Relaxed structures: Cd0.9375Mg0.0625Te/Cd0.25Mg0.75Te on Cd0.9375Mg0.0625Te(110)

Each layer is strained to the substrate's lattice, and an alloy is one quasirandom cell.

Bulk Cd0.9375Mg0.0625Te, strained in its (110) plane (Cd0.9375Mg0.0625Te), relaxed in r2SCAN+rVV10:
{"group": "Pm", "cell": {"a": 9.225, "b": 9.225, "c": 13.046, "beta": 90.0}, "sites": [["Cd", "1a", 0.375, 0, 0.25], ["Cd", "1a", 0.375, 0, 0.75], ["Cd", "1a", 0.875, 0, 0.7495], ["Cd", "1a", 0.8751, 0, 0.2501], ["Cd", "1b", 0.3748, 0.5, 0.7505], ["Cd", "1b", 0.375, 0.5, 0.2499], ["Cd", "1b", 0.875, 0.5, 0.25], ["Cd", "2c", 0.1243, 0.2501, 0.5005], ["Cd", "2c", 0.1249, 0.2507, 0.9995], ["Cd", "2c", 0.6251, 0.2507, 0.9995], ["Cd", "2c", 0.6257, 0.2501, 0.5005], ["Mg", "1b", 0.8747, 0.5, 0.75], ["Te", "1a", 0.1249, 0, 0.3754], ["Te", "1a", 0.125, 0, 0.8749], ["Te", "1a", 0.6251, 0, 0.875], ["Te", "1a", 0.6252, 0, 0.3754], ["Te", "1b", 0.122, 0.5, 0.8733], ["Te", "1b", 0.125, 0.5, 0.3751], ["Te", "1b", 0.6251, 0.5, 0.3751], ["Te", "1b", 0.6276, 0.5, 0.8733], ["Te", "2c", 0.375, 0.2501, 0.1246], ["Te", "2c", 0.375, 0.2501, 0.625], ["Te", "2c", 0.875, 0.2528, 0.6267], ["Te", "2c", 0.875, 0.25, 0.1249]]}

Bulk Cd0.25Mg0.75Te, strained in its (110) plane (4 Cd, 12 Mg and 16 Te atoms), relaxed in r2SCAN+rVV10:
32
Lattice="9.2249 0 0 0 13.046 0 0 0 9.0807" pbc="T T T"
Te 2.307 4.924 1.105
Te 6.92 4.921 1.104
Mg 0.001 6.516 1.132
Mg 4.613 6.516 1.132
Te 2.332 11.417 1.114
Te 6.887 11.4 1.134
Mg 4.614 13.04 1.132
Cd 9.218 13.026 1.117
Te 0.001 1.623 3.423
Te 4.613 1.606 3.407
Cd 2.312 3.268 3.406
Cd 6.916 3.268 3.407
Te 4.643 8.138 3.407
Te 9.197 8.141 3.406
Cd 2.307 9.763 3.418
Mg 6.919 9.778 3.408
Te 2.308 4.926 5.707
Te 6.918 4.924 5.708
Mg 0 6.516 5.677
Mg 4.613 6.516 5.678
Te 2.307 11.442 5.707
Te 6.918 11.423 5.676
Mg 4.614 13.035 5.68
Mg 9.223 13.029 5.678
Te 4.613 1.642 7.946
Te -0.001 1.662 7.912
Mg 2.308 3.249 7.945
Mg 6.917 3.248 7.945
Te -0.001 8.167 7.946
Te 4.613 8.165 7.945
Mg 2.306 9.766 7.944
Mg 6.918 9.772 7.943

A superlattice of the two layers (38 Cd, 26 Mg and 64 Te atoms), relaxed in r2SCAN:
128
Lattice="9.2249 0 0 0 13.046 0 0 0 36.6107" pbc="T T T"
Cd 4.613 -0.001 1.123
Te 2.306 4.87 1.112
Te 6.919 4.872 1.111
Cd 0 6.52 1.118
Cd 4.613 6.521 1.119
Te 2.306 11.398 1.11
Te 6.918 11.396 1.112
Cd 0 13.043 1.127
Te 4.613 1.619 3.445
Te 9.224 1.62 3.445
Cd 2.307 3.261 3.443
Cd 6.918 3.261 3.439
Te -0.001 8.144 3.437
Te 4.613 8.145 3.438
Cd 2.306 9.782 3.435
Cd 6.919 9.787 3.444
Te 2.306 4.894 5.756
Te 6.919 4.888 5.753
Cd 4.614 6.529 5.761
Cd 9.223 6.529 5.761
Te 2.306 11.405 5.751
Te 6.919 11.382 5.784
Cd 4.619 13.033 5.757
Cd 9.218 13.033 5.756
Te 0 1.624 8.064
Te 4.612 1.623 8.067
Cd 2.306 3.26 8.066
Cd 6.918 3.258 8.064
Te 4.642 8.174 8.066
Te 9.195 8.173 8.067
Cd 2.306 9.772 8.064
Mg 6.919 9.781 8.067
Te 6.918 11.383 10.348
Te 2.306 4.894 10.375
Te 6.918 4.888 10.375
Cd 4.614 6.528 10.371
Cd 9.223 6.528 10.372
Te 2.306 11.407 10.375
Cd 4.62 13.035 10.378
Cd 9.217 13.034 10.373
Te 4.613 1.617 12.692
Te 9.224 1.619 12.684
Cd 2.307 3.258 12.687
Cd 6.918 3.256 12.686
Te 4.614 8.149 12.691
Te 9.223 8.148 12.693
Cd 2.306 9.78 12.688
Cd 6.919 9.79 12.69
Te 2.307 4.892 14.999
Te 6.918 4.887 14.996
Cd 4.614 6.528 15.011
Cd 9.223 6.529 15.015
Te 2.307 11.404 15.002
Te 6.918 11.385 15.03
Cd 4.618 13.037 15.008
Cd 9.219 13.034 14.995
Te 4.612 1.61 17.335
Te 9.223 1.633 17.3
Cd 2.313 3.265 17.316
Cd 6.91 3.265 17.314
Te 4.646 8.155 17.331
Te 9.194 8.16 17.336
Cd 2.308 9.763 17.311
Mg 6.919 9.777 17.308
Te 2.307 4.956 19.593
Te 6.919 4.95 19.593
Mg 0 6.529 19.599
Mg 4.614 6.529 19.598
Te 2.336 11.435 19.598
Te 6.884 11.387 19.589
Mg 4.626 13.035 19.598
Cd 9.21 13.021 19.592
Te 4.614 1.602 21.87
Te 9.223 1.624 21.897
Cd 2.312 3.27 21.875
Cd 6.913 3.272 21.878
Te 4.647 8.143 21.874
Te 9.193 8.147 21.873
Cd 2.309 9.766 21.888
Mg 6.919 9.783 21.873
Mg 4.613 6.523 24.145
Mg 9.224 6.523 24.145
Te 6.917 11.425 24.135
Mg 4.62 13.035 24.148
Mg 9.217 13.024 24.147
Te 2.308 4.938 24.175
Te 6.917 4.936 24.179
Te 2.308 11.451 24.176
Te 4.614 1.65 26.398
Te 9.223 1.673 26.366
Mg 2.312 3.251 26.402
Mg 6.912 3.251 26.404
Te 4.614 8.173 26.399
Te 9.223 8.177 26.4
Mg 2.306 9.761 26.397
Mg 6.917 9.771 26.39
Te 2.307 4.934 28.633
Te 6.919 4.931 28.633
Te 2.337 11.422 28.636
Cd 9.217 13.028 28.649
Mg 0 6.523 28.655
Mg 4.614 6.523 28.656
Te 6.884 11.399 28.659
Mg 4.618 13.045 28.651
Te 4.613 1.603 30.931
Cd 2.312 3.273 30.936
Cd 6.914 3.274 30.938
Te 4.647 8.14 30.932
Te 9.194 8.145 30.928
Cd 2.31 9.767 30.943
Mg 6.919 9.783 30.936
Te 0 1.623 30.961
Te 2.307 4.939 33.237
Te 6.918 4.936 33.241
Mg 0 6.521 33.199
Mg 4.614 6.521 33.203
Te 6.918 11.427 33.196
Te 2.308 11.451 33.233
Mg 4.619 13.032 33.204
Mg 9.219 13.025 33.214
Te -0.001 1.665 35.437
Te 4.614 1.666 35.432
Te 4.614 8.195 35.436
Te 9.224 8.194 35.433
Mg 2.306 3.245 35.457
Mg 6.92 3.245 35.46
Mg 2.306 9.77 35.459
Mg 6.919 9.777 35.452
